Relaxed structures: P3221 SiO2(10-10) on Pnma GdGaO3(110)

2 cells of SiO2(10-10) on 1 of GdGaO3(110), with [0001] along [001]; the film is strained by −1.8% and −3.8% in the plane and +1.5% along its normal. The learned potential PET-MAD placed the film on the substrate, for up to three pairs of terminations. DFT then relaxed up to 6 Å on each side of the interface, with the rest of the substrate held and the rest of the film rigid, and the same atoms of each slab alone.

The interface (18 Ga, 18 Gd, 114 O and 30 Si atoms), relaxed in r2SCAN+rVV10:
180
Lattice="5.2852 0 0 0 9.3806 0 0 0 56" pbc="T T F"
O 2.097 7.198 7.4
O 4.514 8.827 7.809
O 4.216 4.754 7.944
Gd 0.09 6.828 7.877
Ga 2.875 8.293 8.6
Ga 0.12 3.78 8.883
O 1.423 2.53 9.076
Gd 0.028 0.68 9.444
O 0.81 5.397 9.613
O 3.771 7.034 9.811
O 1.086 8.097 9.82
O 3.115 0.43 9.856
Gd 2.935 5.002 9.882
O 4.212 2.975 10.169
Ga 2.557 2.049 10.774
Ga 0.093 6.745 10.893
O 0.994 1.092 11.495
O 2.062 3.701 11.697
Gd 2.557 8.487 11.672
O 4.283 5.367 11.908
O 1.614 6.453 12.055
O 4.726 8.142 12.127
Gd 5.18 3.312 12.258
O 3.646 1.384 12.404
Ga 0 0.394 13.048
Ga 2.643 5.084 13.048
O 1.595 8.806 13.71
Gd 0.088 6.82 13.884
O 0.527 2.022 14.031
O 3.69 3.79 14.157
O 1.048 4.75 14.172
O 3.17 6.517 14.299
Gd 2.731 1.72 14.446
O 4.238 9.114 14.62
Ga 0 3.455 15.281
Ga 2.643 8.146 15.281
O 1.048 7.177 15.943
Gd 2.554 5.191 16.117
O 2.115 0.393 16.264
O 4.238 2.161 16.39
O 1.595 3.121 16.405
O 4.758 4.888 16.532
Gd 5.197 0.09 16.679
O 3.69 7.485 16.853
Ga 2.643 1.826 17.514
Ga 0 6.516 17.514
O 1.595 5.548 18.176
Gd 0.088 3.562 18.35
O 0.527 8.145 18.497
O 3.69 0.531 18.624
O 1.048 1.492 18.638
O 3.17 3.259 18.765
Gd 2.731 7.842 18.912
O 4.238 5.855 19.086
Ga 0 0.197 19.748
Ga 2.643 4.887 19.748
O 1.048 3.919 20.409
Gd 2.554 1.933 20.583
O 2.115 6.516 20.73
O 4.238 8.283 20.857
O 1.595 9.243 20.871
O 4.758 1.63 20.998
Gd 5.197 6.213 21.145
O 3.69 4.226 21.319
Ga 0.001 3.251 21.991
Ga 2.647 7.959 21.974
O 1.59 2.273 22.646
Gd 0.097 0.329 22.856
O 0.53 4.893 22.928
O 3.694 6.64 23.066
O 1.072 7.636 23.088
O 3.153 0.029 23.245
Gd 2.724 4.568 23.343
O 4.252 2.637 23.595
Ga 0.023 6.295 24.143
Ga 2.647 1.662 24.286
O 1.077 0.68 25.003
Gd 2.563 8.091 25.048
O 2.025 3.294 25.133
O 1.599 6.003 25.279
O 4.793 7.689 25.315
O 4.268 4.988 25.358
O 3.829 0.998 25.757
Gd 5.112 2.894 25.756
Ga 2.605 4.768 26.338
Ga 5.158 9.216 26.379
O 1.507 8.371 27.109
Gd 5.26 6.345 27.226
O 3.457 3.366 27.496
O 1.079 4.221 27.519
O 3.045 6.242 27.616
O 4.099 8.37 27.68
Si 2.591 7.776 28.265
Si 2.16 3.404 28.479
O 1.366 2.05 28.927
O 1.166 6.926 29.061
O 2.809 8.534 29.734
O 2.621 4.135 29.853
O 5.26 0.208 30.112
O 5.131 5.041 30.08
Si 0.61 1.658 30.328
Si 0.618 6.42 30.483
O 4.631 2.607 30.668
Si 3.995 4.077 30.715
Si 4.049 8.716 30.74
O 4.72 7.304 31.122
O 1.657 1.742 31.558
O 1.805 6.315 31.551
O 3.517 9.353 32.118
O 3.599 4.512 32.22
Si 2.3 0.829 32.729
Si 2.378 5.436 32.763
O 1.179 4.514 33.32
O 1.155 9.236 33.318
O 2.916 1.719 33.923
O 2.916 6.409 33.923
O 0.064 2.498 34.515
O 0.064 7.188 34.515
Si 0.59 4 34.724
Si 0.59 8.691 34.724
Si 4.078 1.655 35.043
Si 4.078 6.345 35.043
O 4.606 0.153 35.254
O 4.606 4.844 35.254
O 1.75 4.064 35.844
O 1.75 8.754 35.844
O 3.515 2.202 36.446
O 3.515 6.892 36.446
Si 2.334 3.138 37.024
Si 2.334 7.829 37.024
O 1.154 2.203 37.604
O 1.154 6.893 37.604
O 2.916 4.064 38.206
O 2.916 8.754 38.206
O 0.064 0.153 38.797
O 0.064 4.843 38.797
Si 0.59 1.655 39.007
Si 0.59 6.345 39.007
Si 4.078 4 39.325
Si 4.078 8.691 39.325
O 4.606 2.499 39.536
O 4.606 7.189 39.536
O 1.75 1.718 40.127
O 1.75 6.409 40.127
O 3.515 4.547 40.729
O 3.515 9.238 40.729
Si 2.334 0.793 41.307
Si 2.334 5.484 41.307
O 1.154 4.548 41.887
O 1.154 9.238 41.887
O 2.916 1.719 42.489
O 2.916 6.409 42.489
O 0.064 2.498 43.08
O 0.064 7.188 43.08
Si 0.59 4 43.289
Si 0.59 8.691 43.289
Si 4.07 1.649 43.607
Si 4.07 6.34 43.607
O 4.608 0.149 43.833
O 4.608 4.84 43.833
O 1.792 4.108 44.375
O 1.792 8.798 44.375
O 3.436 2.154 44.995
O 3.436 6.844 44.995
Si 2.355 3.191 45.58
Si 2.355 7.882 45.58
O 1.076 2.578 46.315
O 1.076 7.269 46.315
O 3.151 4.078 46.687
O 3.151 8.768 46.687
O 4.741 1.216 47.626
O 4.741 5.906 47.626
Si 4.235 4.453 47.746
Si 4.235 9.144 47.746
Si 0.798 2.142 47.898
Si 0.798 6.832 47.898
O 5.192 3.464 48.504
O 5.192 8.154 48.504
O 2.015 1.567 48.645
O 2.015 6.258 48.645

The strained slab of P3221 SiO2(10-10) alone (60 O and 30 Si atoms), relaxed in r2SCAN+rVV10:
90
Lattice="5.2852 0 0 0 9.3806 0 0 0 35.84" pbc="T T F"
O 1.247 4.501 7.426
O 1.317 9.155 7.379
Si 1.698 3.745 8.643
Si 1.728 8.414 8.619
O 1.146 2.338 9.206
O 1.135 7.032 9.203
O 2.901 4.199 9.63
O 2.904 8.872 9.634
O 0.085 0.164 10.32
O 0.087 4.855 10.324
Si 0.529 1.715 10.544
Si 0.531 6.407 10.546
Si 4.013 4.048 10.773
Si 4.017 8.735 10.777
O 4.477 2.518 10.979
O 4.483 7.207 10.995
O 1.628 1.795 11.723
O 1.638 6.484 11.718
O 3.464 4.615 12.177
O 3.465 9.311 12.176
Si 2.291 0.831 12.829
Si 2.293 5.52 12.829
O 1.144 4.549 13.416
O 1.145 9.237 13.416
O 2.905 1.726 14.018
O 2.905 6.416 14.018
O 0.052 2.505 14.609
O 0.052 7.195 14.609
Si 0.579 4.008 14.819
Si 0.579 8.698 14.819
Si 4.066 1.662 15.137
Si 4.066 6.353 15.137
O 4.595 0.161 15.348
O 4.595 4.851 15.348
O 1.739 4.071 15.939
O 1.739 8.761 15.939
O 3.503 2.209 16.541
O 3.503 6.9 16.541
Si 2.323 3.146 17.119
Si 2.323 7.836 17.119
O 1.142 2.21 17.699
O 1.142 6.9 17.699
O 2.905 4.071 18.301
O 2.905 8.762 18.301
O 0.052 0.16 18.892
O 0.052 4.85 18.892
Si 0.579 1.662 19.101
Si 0.579 6.353 19.101
Si 4.066 4.008 19.42
Si 4.066 8.698 19.42
O 4.595 2.506 19.631
O 4.595 7.196 19.631
O 1.739 1.726 20.221
O 1.739 6.416 20.221
O 3.503 4.554 20.823
O 3.503 9.245 20.823
Si 2.323 0.8 21.402
Si 2.323 5.491 21.402
O 1.142 4.555 21.982
O 1.142 9.245 21.982
O 2.905 1.726 22.583
O 2.905 6.416 22.583
O 0.052 2.505 23.175
O 0.052 7.195 23.175
Si 0.579 4.008 23.384
Si 0.579 8.698 23.384
Si 4.058 1.657 23.702
Si 4.058 6.347 23.702
O 4.596 0.157 23.928
O 4.596 4.847 23.928
O 1.78 4.115 24.47
O 1.78 8.806 24.47
O 3.424 2.161 25.09
O 3.424 6.851 25.09
Si 2.344 3.199 25.675
Si 2.344 7.889 25.675
O 1.064 2.586 26.41
O 1.064 7.276 26.41
O 3.139 4.085 26.782
O 3.139 8.775 26.782
O 4.729 1.223 27.721
O 4.729 5.914 27.721
Si 4.223 4.461 27.84
Si 4.223 9.151 27.84
Si 0.787 2.149 27.993
Si 0.787 6.839 27.993
O 5.181 3.471 28.599
O 5.181 8.161 28.599
O 2.004 1.575 28.74
O 2.004 6.265 28.74

The interface (18 Ga, 18 Gd, 114 O and 30 Si atoms), relaxed in r2SCAN+rVV10:
180
Lattice="5.2852 0 0 0 9.3806 0 0 0 56" pbc="T T F"
O 2.019 0.133 7.328
Gd 2.747 2.219 7.3
O 4.972 2.167 7.411
O 3.376 4.313 7.757
Ga 5.038 3.759 8.465
Ga 2.596 8.356 8.575
O 1.678 2.618 9.118
Gd 0.223 0.817 9.202
O 0.527 5.256 9.238
O 3.527 7.03 9.454
O 1.016 8.112 9.587
O 3.358 0.386 9.674
Gd 2.635 4.947 9.742
O 4.307 2.938 10.045
Ga 5.236 6.724 10.437
Ga 2.699 2.007 10.689
O 1.095 1.026 11.271
Gd 2.546 8.398 11.482
O 2.097 3.65 11.587
O 4.226 5.411 11.64
O 1.555 6.37 11.695
O 4.723 8.11 11.859
Gd 5.212 3.391 12.033
O 3.701 1.383 12.222
Ga 0 0.394 12.803
Ga 2.643 5.084 12.803
O 1.595 8.806 13.465
Gd 0.088 6.82 13.639
O 0.527 2.022 13.786
O 3.69 3.79 13.912
O 1.048 4.75 13.927
O 3.17 6.517 14.054
Gd 2.731 1.72 14.201
O 4.238 9.114 14.375
Ga 0 3.455 15.036
Ga 2.643 8.146 15.036
O 1.048 7.177 15.698
Gd 2.554 5.191 15.872
O 2.115 0.393 16.019
O 4.238 2.161 16.145
O 1.595 3.121 16.16
O 4.758 4.888 16.287
Gd 5.197 0.09 16.434
O 3.69 7.485 16.608
Ga 2.643 1.826 17.269
Ga 0 6.516 17.269
O 1.595 5.548 17.931
Gd 0.088 3.562 18.105
O 0.527 8.145 18.252
O 3.69 0.531 18.379
O 1.048 1.492 18.393
O 3.17 3.259 18.52
Gd 2.731 7.842 18.667
O 4.238 5.855 18.841
Ga 0 0.197 19.503
Ga 2.643 4.887 19.503
O 1.048 3.919 20.164
Gd 2.554 1.933 20.338
O 2.115 6.516 20.485
O 4.238 8.283 20.612
O 1.595 9.243 20.627
O 4.758 1.63 20.753
Gd 5.197 6.213 20.9
O 3.69 4.226 21.074
Ga 5.279 3.26 21.743
Ga 2.643 7.946 21.738
O 1.576 2.247 22.388
Gd 0.091 0.297 22.557
O 0.487 4.881 22.712
O 3.706 6.698 22.825
O 1.053 7.624 22.867
O 3.167 0.014 23.03
Gd 2.707 4.628 23.082
O 4.252 2.565 23.318
Ga 2.649 1.654 23.941
Ga 5.271 6.279 24.07
O 1.115 0.622 24.717
Gd 2.531 7.982 24.771
O 2.05 3.236 24.868
O 4.134 5.001 24.936
O 1.707 5.943 24.915
O 4.691 7.721 25.199
Gd 5.161 3.073 25.38
O 3.809 1.037 25.624
Ga 5.26 9.24 25.994
Ga 2.572 4.659 26.08
O 1.642 8.425 27.028
O 3.65 3.486 27.084
O 0.988 4.752 27.187
O 0.972 2.215 27.587
Gd 3.088 1.511 27.665
O 4.703 9.177 27.89
Si 0.906 3.655 28.347
Si 0.784 8.473 28.406
O 1.695 0.075 29.372
O 2.141 3.953 29.409
O 0.433 7.208 29.404
O 5.008 3.505 29.465
O 3.374 1.685 30.209
O 3.39 6.154 30.159
Si 4.559 7.183 30.55
Si 2.699 0.263 30.611
O 3.923 8.648 30.631
Si 2.633 4.819 30.655
Si 4.441 2.796 30.768
O 3.658 3.943 31.568
O 1.43 5.128 31.673
O 0.119 2.035 31.786
O 1.931 0.222 32.013
O 5.072 6.985 32.074
Si 1.065 1.294 32.843
Si 0.904 6.103 32.826
O 2.058 2.398 33.448
O 2.055 7.059 33.441
O 0.28 0.55 34.035
O 0.28 5.241 34.035
O 3.133 4.462 34.627
O 3.133 9.152 34.627
Si 2.606 2.959 34.836
Si 2.606 7.649 34.836
Si 4.404 0.614 35.155
Si 4.404 5.304 35.155
O 3.876 2.116 35.365
O 3.876 6.806 35.365
O 1.446 2.896 35.956
O 1.446 7.586 35.956
O 4.967 0.067 36.558
O 4.967 4.757 36.558
Si 0.863 3.821 37.136
Si 0.863 8.511 37.136
O 2.043 0.066 37.716
O 2.043 4.757 37.716
O 0.28 2.895 38.318
O 0.28 7.586 38.318
O 3.133 2.116 38.909
O 3.133 6.807 38.909
Si 2.606 0.614 39.119
Si 2.606 5.304 39.119
Si 4.404 2.959 39.437
Si 4.404 7.65 39.437
O 3.876 4.461 39.648
O 3.876 9.151 39.648
O 1.446 0.551 40.238
O 1.446 5.241 40.238
O 4.967 2.412 40.841
O 4.967 7.103 40.841
Si 0.863 1.476 41.419
Si 0.863 6.166 41.419
O 2.043 2.412 41.999
O 2.043 7.102 41.999
O 0.28 0.55 42.601
O 0.28 5.241 42.601
O 3.133 4.462 43.192
O 3.133 9.152 43.192
Si 2.606 2.959 43.401
Si 2.606 7.649 43.401
Si 4.412 0.62 43.719
Si 4.412 5.31 43.719
O 3.874 2.12 43.945
O 3.874 6.81 43.945
O 1.405 2.851 44.487
O 1.405 7.542 44.487
O 5.046 0.115 45.107
O 5.046 4.806 45.107
Si 0.842 3.768 45.692
Si 0.842 8.458 45.692
O 2.121 4.381 46.428
O 2.121 9.071 46.428
O 0.046 2.882 46.799
O 0.046 7.572 46.799
O 3.741 1.053 47.738
O 3.741 5.743 47.738
Si 4.247 2.506 47.858
Si 4.247 7.196 47.858
Si 2.398 0.127 48.01
Si 2.398 4.818 48.01
O 3.29 3.496 48.616
O 3.29 8.186 48.616
O 1.181 0.702 48.757
O 1.181 5.392 48.757

The interface (18 Ga, 18 Gd, 114 O and 30 Si atoms), relaxed in r2SCAN+rVV10:
180
Lattice="5.2852 0 0 0 9.3806 0 0 0 56" pbc="T T F"
O 2.097 7.198 6.963
Gd 0.09 6.828 7.441
O 4.514 8.827 7.372
O 4.216 4.754 7.508
Ga 2.875 8.293 8.164
Ga 0.12 3.78 8.447
O 1.423 2.53 8.639
Gd 0.028 0.68 9.008
O 0.81 5.397 9.177
O 3.115 0.43 9.419
Gd 2.935 5.002 9.445
O 3.771 7.034 9.374
O 1.086 8.097 9.384
O 4.212 2.975 9.733
Ga 2.557 2.049 10.338
Ga 0.093 6.745 10.456
O 0.994 1.092 11.059
Gd 2.557 8.487 11.235
O 2.062 3.701 11.26
O 4.283 5.367 11.471
O 1.614 6.453 11.619
O 4.726 8.142 11.691
Gd 5.18 3.312 11.822
O 3.646 1.384 11.968
Ga 0 0.394 12.612
Ga 2.643 5.084 12.612
O 1.595 8.806 13.273
Gd 0.088 6.82 13.447
O 0.527 2.022 13.594
O 3.69 3.79 13.721
O 1.048 4.75 13.736
O 3.17 6.517 13.862
Gd 2.731 1.72 14.009
O 4.238 9.114 14.183
Ga 0 3.455 14.845
Ga 2.643 8.146 14.845
O 1.048 7.177 15.507
Gd 2.554 5.191 15.68
O 2.115 0.393 15.827
O 4.238 2.161 15.954
O 1.595 3.121 15.969
O 4.758 4.888 16.096
Gd 5.197 0.09 16.243
O 3.69 7.485 16.416
Ga 2.643 1.826 17.078
Ga 0 6.516 17.078
O 1.595 5.548 17.74
Gd 0.088 3.562 17.914
O 0.527 8.145 18.061
O 3.69 0.531 18.187
O 1.048 1.492 18.202
O 3.17 3.259 18.329
Gd 2.731 7.842 18.476
O 4.238 5.855 18.65
Ga 0 0.197 19.311
Ga 2.643 4.887 19.311
O 1.048 3.919 19.973
Gd 2.554 1.933 20.147
O 2.115 6.516 20.294
O 4.238 8.283 20.42
O 1.595 9.243 20.435
O 4.758 1.63 20.562
Gd 5.197 6.213 20.709
O 3.69 4.226 20.883
Ga 5.282 3.255 21.554
Ga 2.652 7.946 21.558
O 1.576 2.272 22.211
Gd 0.069 0.292 22.38
O 0.561 4.883 22.504
O 3.73 6.625 22.587
O 1.079 7.618 22.635
O 3.124 0.009 22.843
Gd 2.758 4.606 22.946
O 4.23 2.643 23.157
Ga 0.05 6.301 23.672
Ga 2.607 1.695 23.786
O 0.978 0.745 24.515
O 2.035 3.323 24.742
O 4.782 7.8 24.733
Gd 2.461 8.178 24.75
O 4.255 5.003 24.886
O 1.614 6.069 24.941
O 3.61 1.026 25.329
Gd 5.134 2.936 25.322
Ga 4.958 9.336 25.745
Ga 2.625 4.598 26.064
Gd 5.185 6.468 26.589
O 3.469 7.954 26.903
O 0.901 4.324 27.034
O 0.852 8.721 26.962
O 3.623 3.079 27.065
O 3.337 5.666 27.418
O 1.605 1.622 27.994
Si 2.863 7.14 28.308
Si 1.262 0.079 28.4
Si 2.885 2.592 28.416
O 1.296 6.41 28.448
Si 1.145 4.757 28.61
O 2.449 8.615 29.001
O 2.322 3.889 29.219
O 0.038 9.339 29.429
O 5.149 4.56 29.532
O 3.671 1.838 29.567
O 3.667 6.686 29.662
Si 4.631 0.954 30.489
Si 4.569 5.704 30.525
O 0.443 1.952 31.132
O 0.454 6.619 31.154
O 3.881 0.165 31.677
O 3.873 4.867 31.702
O 1.471 4.065 32.334
O 1.47 8.759 32.333
Si 0.959 2.556 32.529
Si 0.964 7.246 32.534
Si 2.756 0.217 32.846
Si 2.756 4.908 32.846
O 2.228 1.719 33.057
O 2.228 6.409 33.057
O 5.084 2.499 33.647
O 5.084 7.189 33.647
O 3.319 4.361 34.249
O 3.319 9.051 34.249
Si 4.5 3.424 34.828
Si 4.5 8.115 34.828
O 0.395 4.36 35.407
O 0.395 9.05 35.407
O 3.918 2.499 36.009
O 3.918 7.189 36.009
O 1.485 1.72 36.6
O 1.485 6.41 36.6
Si 0.959 0.217 36.81
Si 0.959 4.908 36.81
Si 2.756 2.562 37.128
Si 2.756 7.253 37.128
O 2.228 4.064 37.339
O 2.228 8.754 37.339
O 5.084 0.154 37.93
O 5.084 4.844 37.93
O 3.319 2.015 38.532
O 3.319 6.706 38.532
Si 4.5 1.079 39.11
Si 4.5 5.769 39.11
O 0.395 2.015 39.69
O 0.395 6.705 39.69
O 3.918 0.153 40.292
O 3.918 4.844 40.292
O 1.485 4.065 40.883
O 1.485 8.755 40.883
Si 0.959 2.562 41.092
Si 0.959 7.253 41.092
Si 2.756 0.217 41.411
Si 2.756 4.908 41.411
O 2.228 1.719 41.622
O 2.228 6.409 41.622
O 5.084 2.499 42.212
O 5.084 7.189 42.212
O 3.314 4.361 42.817
O 3.314 9.051 42.817
Si 4.485 3.413 43.39
Si 4.485 8.103 43.39
O 0.383 4.339 43.992
O 0.383 9.029 43.992
O 3.878 2.48 44.559
O 3.878 7.17 44.559
O 1.432 1.725 45.224
O 1.432 6.415 45.224
Si 0.931 0.205 45.393
Si 0.931 4.895 45.393
Si 2.735 2.559 45.693
Si 2.735 7.249 45.693
O 2.213 4.064 45.922
O 2.213 8.755 45.922
O 5.028 0.144 46.496
O 5.028 4.834 46.496
O 3.321 2.012 47.095
O 3.321 6.702 47.095
Si 4.495 1.092 47.694
Si 4.495 5.783 47.694
O 5.069 1.157 49.081
O 5.069 5.848 49.081

The strained slab of P3221 SiO2(10-10) alone (60 O and 30 Si atoms), relaxed in r2SCAN+rVV10:
90
Lattice="5.2852 0 0 0 9.3806 0 0 0 35.84" pbc="T T F"
O 0.551 3.989 6.917
O 4.191 6.36 7.259
Si 1.836 3.163 7.432
O 1.564 1.594 7.609
O 1.495 6.286 7.603
O 3.174 3.811 7.739
Si 0.146 5.39 7.706
O 2.645 8.51 7.99
Si 2.89 6.897 8.113
Si 2.044 0.451 8.701
O 5.253 4.918 9.248
O 0.629 0.111 9.491
O 3.329 1.111 9.492
O 3.253 6.585 9.68
Si 4.697 0.817 10.361
Si 4.483 5.768 10.377
O 0.221 2.105 10.954
O 0.307 6.778 10.973
O 4.032 0.049 11.641
O 3.917 4.825 11.551
O 1.486 4.059 12.135
O 1.497 8.755 12.135
Si 0.934 2.562 12.336
Si 0.954 7.255 12.357
Si 2.758 0.212 12.671
Si 2.758 4.902 12.671
O 2.229 1.713 12.881
O 2.229 6.404 12.881
O 5.085 2.494 13.472
O 5.085 7.184 13.472
O 3.321 4.355 14.074
O 3.321 9.045 14.074
Si 4.501 3.419 14.652
Si 4.501 8.109 14.652
O 0.397 4.354 15.232
O 0.397 9.045 15.232
O 3.919 2.493 15.834
O 3.919 7.183 15.834
O 1.487 1.714 16.425
O 1.487 6.404 16.425
Si 0.96 0.212 16.634
Si 0.96 4.902 16.634
Si 2.758 2.557 16.953
Si 2.758 7.247 16.953
O 2.229 4.058 17.164
O 2.229 8.749 17.164
O 5.085 0.148 17.754
O 5.085 4.839 17.754
O 3.321 2.01 18.356
O 3.321 6.7 18.356
Si 4.501 1.073 18.935
Si 4.501 5.764 18.935
O 0.397 2.009 19.515
O 0.397 6.699 19.515
O 3.919 0.148 20.116
O 3.919 4.838 20.116
O 1.487 4.059 20.708
O 1.487 8.75 20.708
Si 0.96 2.557 20.917
Si 0.96 7.247 20.917
Si 2.758 0.212 21.236
Si 2.758 4.902 21.236
O 2.229 1.713 21.446
O 2.229 6.404 21.446
O 5.085 2.494 22.037
O 5.085 7.184 22.037
O 3.316 4.355 22.642
O 3.316 9.046 22.642
Si 4.487 3.407 23.215
Si 4.487 8.098 23.215
O 0.384 4.333 23.816
O 0.384 9.024 23.816
O 3.879 2.474 24.384
O 3.879 7.165 24.384
O 1.434 1.72 25.049
O 1.434 6.41 25.049
Si 0.932 0.199 25.218
Si 0.932 4.89 25.218
Si 2.736 2.554 25.518
Si 2.736 7.244 25.518
O 2.214 4.059 25.746
O 2.214 8.749 25.746
O 5.03 0.138 26.321
O 5.03 4.828 26.321
O 3.322 2.006 26.92
O 3.322 6.697 26.92
Si 4.496 1.087 27.518
Si 4.496 5.777 27.518
O 5.071 1.152 28.906
O 5.071 5.842 28.906
